Relaxed structures: Pnma Co2Si(100) on Im-3m Fe(110)

2 cells of Co2Si(100) on 9 of Fe(110), with [001] along [1-12]; the film is strained by +1.4% and +0.1% in the plane and −0.3% along its normal. The learned potential PET-MAD placed the film on the substrate, for up to three pairs of terminations. DFT then relaxed up to 6 Å on each side of the interface, with the rest of the substrate held and the rest of the film rigid, and the same atoms of each slab alone.

The interface (40 Co, 54 Fe and 20 Si atoms), relaxed in r2SCAN+rVV10:
114
Lattice="0 6.9932 0 -7.4174 0 0 0 0 35.84" pbc="T T F"
Fe -6.593 1.165 6.526
Fe -4.121 1.165 6.526
Fe -1.648 1.165 6.526
Fe -4.945 3.497 6.526
Fe -2.473 3.497 6.526
Fe 0 3.497 6.526
Fe -5.769 5.828 6.526
Fe -3.297 5.828 6.526
Fe -0.824 5.828 6.526
Fe -4.945 0 8.544
Fe -2.473 0 8.544
Fe 0 0 8.544
Fe -5.769 2.331 8.544
Fe -3.297 2.331 8.544
Fe -0.824 2.331 8.544
Fe -6.593 4.662 8.544
Fe -4.121 4.662 8.544
Fe -1.648 4.662 8.544
Fe -6.593 1.165 10.563
Fe -4.121 1.165 10.563
Fe -1.648 1.165 10.563
Fe -4.945 3.497 10.563
Fe -2.473 3.497 10.563
Fe 0 3.497 10.563
Fe -5.769 5.828 10.563
Fe -3.297 5.828 10.563
Fe -0.824 5.828 10.563
Fe -5.765 2.318 12.572
Fe -3.293 2.326 12.577
Fe -0.822 2.322 12.575
Fe -1.643 4.645 12.575
Fe -6.591 4.654 12.585
Fe -4.117 4.659 12.571
Fe -7.415 6.986 12.573
Fe -4.94 6.981 12.57
Fe -2.466 6.98 12.582
Fe -6.592 1.138 14.56
Fe -4.123 1.131 14.571
Fe -1.638 1.154 14.585
Fe -7.415 3.453 14.596
Fe -4.923 3.514 14.567
Fe -2.448 3.5 14.594
Fe -5.75 5.835 14.591
Fe -3.316 5.779 14.589
Fe -0.833 5.782 14.587
Fe -3.34 2.349 16.489
Fe -5.753 2.36 16.492
Fe -6.59 4.663 16.523
Fe -7.413 6.929 16.545
Fe -2.428 6.886 16.492
Fe -0.866 2.267 16.741
Fe -4.878 0.012 16.774
Fe -4.166 4.624 16.801
Fe -1.609 4.603 16.755
Co -2.842 1.109 18.302
Co -6.518 1.152 18.255
Co -6.603 3.542 18.563
Co -2.747 3.485 18.605
Si -6.429 5.811 18.665
Si -2.912 5.764 18.705
Si -4.68 2.465 19.141
Co -0.971 0.026 19.213
Si -0.956 2.381 19.379
Co -4.677 0.135 19.451
Co -4.684 4.671 19.898
Co -0.96 4.73 19.909
Co -6.494 1.675 20.491
Co -2.856 1.68 20.517
Co -6.526 6.221 20.98
Co -2.831 6.222 20.987
Si -6.53 3.949 21.181
Si -2.821 3.946 21.164
Si -0.968 0.408 21.589
Si -4.68 0.417 21.715
Co -4.679 2.742 21.804
Co -0.964 2.728 21.793
Co -4.677 5.136 22.398
Co -0.97 5.147 22.401
Co -6.552 1.183 22.837
Co -2.805 1.182 22.842
Co -6.538 3.593 23.438
Co -2.817 3.593 23.43
Si -6.533 5.905 23.597
Si -2.824 5.905 23.597
Si -4.678 2.408 24.091
Si -0.97 2.408 24.091
Co -4.678 0.103 24.213
Co -0.969 0.103 24.213
Co -4.678 4.688 24.826
Co -0.969 4.688 24.826
Co -6.533 1.6 25.217
Co -2.825 1.6 25.217
Si -6.532 3.883 25.897
Si -2.823 3.883 25.897
Co -6.532 6.197 25.88
Co -2.824 6.197 25.88
Si -4.677 0.413 26.475
Si -0.968 0.413 26.475
Co -4.679 2.723 26.528
Co -0.97 2.723 26.528
Co -4.677 5.126 27.186
Co -0.969 5.126 27.186
Co -6.531 1.262 27.658
Co -2.822 1.262 27.658
Co -6.531 3.614 28.128
Co -2.822 3.614 28.128
Si -6.53 5.884 28.499
Si -2.821 5.884 28.499
Co -4.676 0.108 28.796
Co -0.968 0.108 28.796
Si -4.677 2.398 28.805
Si -0.968 2.398 28.805
Co -4.675 4.665 29.381
Co -0.966 4.665 29.381

The strained slab of Pnma Co2Si(100) alone (40 Co and 20 Si atoms), relaxed in r2SCAN+rVV10:
60
Lattice="0 6.9932 0 -7.4174 0 0 0 0 25.6" pbc="T T F"
Co -6.527 1.103 7.254
Co -2.818 1.103 7.254
Co -6.527 3.537 7.833
Co -2.818 3.537 7.833
Si -6.527 5.839 7.801
Si -2.818 5.839 7.801
Si -4.672 2.376 8.194
Si -0.964 2.375 8.193
Co -4.673 0.102 8.505
Co -0.964 0.102 8.505
Co -4.673 4.747 8.973
Co -0.964 4.747 8.973
Co -6.527 1.578 9.455
Co -2.818 1.578 9.455
Si -6.527 3.875 10.145
Si -2.818 3.875 10.145
Co -6.527 6.184 10.094
Co -2.818 6.184 10.094
Si -4.673 0.353 10.732
Si -0.964 0.353 10.732
Co -4.672 2.663 10.752
Co -0.964 2.663 10.752
Co -4.673 5.073 11.391
Co -0.964 5.073 11.391
Co -6.527 1.146 11.821
Co -2.818 1.146 11.821
Co -6.527 3.566 12.415
Co -2.818 3.566 12.415
Si -6.527 5.871 12.559
Si -2.818 5.871 12.559
Si -4.673 2.374 13.053
Si -0.964 2.374 13.053
Co -4.673 0.07 13.175
Co -0.964 0.07 13.175
Co -4.673 4.654 13.788
Co -0.964 4.654 13.788
Co -6.528 1.566 14.179
Co -2.819 1.566 14.179
Co -6.527 6.163 14.842
Co -2.818 6.163 14.842
Si -6.526 3.849 14.859
Si -2.818 3.849 14.859
Si -4.671 0.379 15.437
Si -0.962 0.379 15.437
Co -4.673 2.689 15.49
Co -0.964 2.689 15.49
Co -4.672 5.092 16.148
Co -0.963 5.092 16.148
Co -6.526 1.228 16.619
Co -2.817 1.228 16.619
Co -6.526 3.58 17.09
Co -2.817 3.58 17.09
Si -6.524 5.85 17.461
Si -2.816 5.85 17.461
Co -4.671 0.074 17.758
Co -0.962 0.074 17.758
Si -4.672 2.364 17.767
Si -0.963 2.364 17.767
Co -4.669 4.631 18.343
Co -0.961 4.631 18.343

The interface (40 Co, 54 Fe and 20 Si atoms), relaxed in r2SCAN+rVV10:
114
Lattice="0 6.9932 0 -7.4174 0 0 0 0 36" pbc="T T F"
Fe -6.593 1.165 6.575
Fe -4.121 1.165 6.575
Fe -1.648 1.165 6.575
Fe -4.945 3.497 6.575
Fe -2.473 3.497 6.575
Fe 0 3.497 6.575
Fe -5.769 5.828 6.575
Fe -3.297 5.828 6.575
Fe -0.824 5.828 6.575
Fe -4.945 0 8.594
Fe -2.473 0 8.594
Fe 0 0 8.594
Fe -5.769 2.331 8.594
Fe -3.297 2.331 8.594
Fe -0.824 2.331 8.594
Fe -6.593 4.662 8.594
Fe -4.121 4.662 8.594
Fe -1.648 4.662 8.594
Fe -6.593 1.165 10.613
Fe -4.121 1.165 10.613
Fe -1.648 1.165 10.613
Fe -4.945 3.497 10.613
Fe -2.473 3.497 10.613
Fe 0 3.497 10.613
Fe -5.769 5.828 10.613
Fe -3.297 5.828 10.613
Fe -0.824 5.828 10.613
Fe -4.948 0.001 12.637
Fe -0.007 0.001 12.616
Fe -5.762 2.334 12.614
Fe -3.297 2.332 12.633
Fe -0.824 2.339 12.607
Fe -6.587 4.665 12.622
Fe -4.121 4.672 12.636
Fe -1.652 4.66 12.62
Fe -2.483 6.989 12.626
Fe -6.585 1.188 14.572
Fe -1.661 1.173 14.609
Fe -7.414 3.508 14.607
Fe -4.946 3.507 14.626
Fe -2.471 3.509 14.645
Fe -0.842 5.807 14.601
Fe -4.129 1.152 14.671
Fe -5.773 5.841 14.675
Fe -3.311 5.834 14.667
Fe -0.036 0.043 16.472
Fe -5.755 2.299 16.617
Fe -3.268 2.386 16.62
Fe -0.823 2.402 16.635
Fe -2.435 0.056 16.654
Fe -6.608 4.596 16.709
Fe -4.149 4.609 16.687
Fe -1.664 4.684 16.711
Fe -5.027 6.968 16.893
Si -7.077 1.332 18.46
Co -3.364 5.908 18.504
Co -7.174 6.035 18.493
Si -3.455 1.166 18.569
Co -1.609 2.495 18.866
Co -5.218 2.556 18.912
Si -5.286 4.891 18.921
Si -1.538 4.815 19.102
Co -5.277 0.147 19.686
Co -1.556 0.181 19.699
Co -7.084 3.985 20.034
Co -3.443 3.989 20.053
Co -7.117 1.633 20.696
Co -3.42 1.624 20.759
Si -7.121 6.308 20.91
Si -3.41 6.302 20.878
Si -1.563 2.811 21.238
Si -5.264 2.801 21.293
Co -5.268 5.119 21.462
Co -1.552 5.115 21.475
Co -5.275 0.528 22.102
Co -1.55 0.542 22.102
Co -7.127 3.576 22.44
Co -3.409 3.583 22.458
Co -3.412 5.996 23.137
Co -7.124 5.995 23.152
Si -7.122 1.319 23.273
Si -3.413 1.318 23.27
Si -5.268 4.812 23.757
Si -1.559 4.812 23.757
Co -5.268 2.507 23.88
Co -1.559 2.507 23.88
Co -5.268 0.081 24.526
Co -1.559 0.081 24.526
Co -7.123 4.039 24.875
Co -3.415 4.039 24.875
Co -7.122 1.595 25.527
Co -3.414 1.595 25.527
Si -7.121 6.283 25.643
Si -3.413 6.283 25.643
Si -5.267 2.809 26.095
Si -1.558 2.809 26.095
Co -5.268 5.117 26.302
Co -1.559 5.117 26.302
Co -5.267 0.564 26.908
Co -1.558 0.564 26.908
Co -7.121 3.595 27.221
Co -3.412 3.595 27.221
Co -7.12 6.029 27.896
Co -3.412 6.029 27.896
Si -7.12 1.292 28.352
Si -3.411 1.292 28.352
Co -5.267 2.575 28.413
Co -1.558 2.575 28.413
Si -5.266 4.915 28.65
Si -1.557 4.915 28.65
Co -5.264 0.178 29.168
Co -1.556 0.178 29.168
Co -7.119 3.826 29.482
Co -3.41 3.826 29.482

The strained slab of Pnma Co2Si(100) alone (40 Co and 20 Si atoms), relaxed in r2SCAN+rVV10:
60
Lattice="0 6.9932 0 -7.4174 0 0 0 0 24" pbc="T T F"
Co -7.134 6.035 6.525
Co -3.425 6.035 6.525
Si -7.134 1.274 6.628
Si -3.425 1.274 6.628
Si -5.28 4.858 7.041
Si -1.571 4.858 7.041
Co -5.28 2.503 7.243
Co -1.571 2.503 7.243
Co -5.28 0.184 7.735
Co -1.571 0.184 7.735
Co -7.134 3.966 8.055
Co -3.425 3.966 8.055
Si -7.134 6.253 8.817
Si -3.425 6.253 8.817
Co -7.134 1.603 8.853
Co -3.425 1.603 8.853
Si -5.28 2.8 9.432
Si -1.571 2.8 9.432
Co -5.28 5.107 9.466
Co -1.571 5.107 9.465
Co -5.28 0.521 10.133
Co -1.571 0.521 10.133
Co -7.134 3.604 10.495
Co -3.425 3.604 10.495
Co -7.134 6.016 11.111
Co -3.425 6.016 11.111
Si -7.134 1.326 11.282
Si -3.425 1.326 11.282
Si -5.28 4.822 11.751
Si -1.571 4.822 11.751
Co -5.28 2.518 11.874
Co -1.571 2.518 11.874
Co -5.279 0.092 12.519
Co -1.571 0.092 12.519
Co -7.135 4.049 12.869
Co -3.426 4.049 12.869
Co -7.134 1.606 13.521
Co -3.426 1.606 13.521
Si -7.133 6.294 13.637
Si -3.424 6.294 13.637
Si -5.279 2.82 14.088
Si -1.57 2.82 14.088
Co -5.28 5.128 14.296
Co -1.571 5.128 14.296
Co -5.279 0.575 14.901
Co -1.57 0.575 14.901
Co -7.133 3.605 15.215
Co -3.424 3.605 15.215
Co -7.132 6.039 15.889
Co -3.424 6.039 15.889
Si -7.132 1.302 16.345
Si -3.423 1.302 16.345
Co -5.279 2.586 16.406
Co -1.57 2.586 16.406
Si -5.278 4.926 16.643
Si -1.569 4.926 16.643
Co -5.276 0.189 17.161
Co -1.567 0.189 17.161
Co -7.13 3.837 17.476
Co -3.422 3.837 17.476

The strained slab of Pnma Co2Si(100) alone (40 Co and 20 Si atoms), relaxed in r2SCAN+rVV10:
60
Lattice="0 6.9932 0 -7.4174 0 0 0 0 24" pbc="T T F"
Co -6.316 2.721 6.537
Co -2.607 2.721 6.538
Co -4.46 6.087 6.752
Co -0.754 6.087 6.752
Si -4.461 3.841 7.277
Si -0.752 3.841 7.277
Si -6.316 0.249 7.47
Si -2.607 0.249 7.474
Co -4.462 1.52 7.591
Co -0.752 1.52 7.591
Co -6.316 4.946 8.03
Co -2.607 4.945 8.031
Co -6.316 2.54 8.768
Co -2.607 2.54 8.768
Co -4.462 6.468 9.028
Co -0.752 6.468 9.028
Co -4.461 4.042 9.665
Co -0.753 4.042 9.665
Si -4.461 1.727 9.872
Si -0.752 1.727 9.872
Si -6.316 5.233 10.272
Si -2.607 5.232 10.272
Co -6.316 0.529 10.435
Co -2.607 0.528 10.435
Co -6.316 2.986 11.084
Co -2.607 2.986 11.084
Co -4.462 5.991 11.425
Co -0.753 5.991 11.425
Co -4.461 1.448 12.094
Co -0.753 1.448 12.094
Si -4.462 3.752 12.217
Si -0.753 3.752 12.217
Si -6.315 0.259 12.696
Si -2.606 0.259 12.696
Co -6.316 4.938 12.842
Co -2.608 4.938 12.842
Co -6.316 2.54 13.469
Co -2.607 2.54 13.469
Co -4.461 6.44 13.816
Co -0.752 6.44 13.816
Si -4.461 1.733 14.519
Si -0.752 1.733 14.519
Co -4.463 4.049 14.495
Co -0.754 4.049 14.495
Co -6.316 0.545 15.108
Co -2.607 0.545 15.108
Si -6.316 5.193 15.129
Si -2.607 5.193 15.129
Co -6.317 2.905 15.903
Co -2.608 2.905 15.903
Co -4.462 6.106 16.233
Co -0.753 6.106 16.233
Co -4.46 1.441 16.722
Co -0.751 1.441 16.722
Si -4.463 3.797 16.884
Si -0.754 3.797 16.884
Si -6.314 0.228 17.323
Si -2.606 0.228 17.323
Co -6.317 4.976 17.441
Co -2.608 4.976 17.441
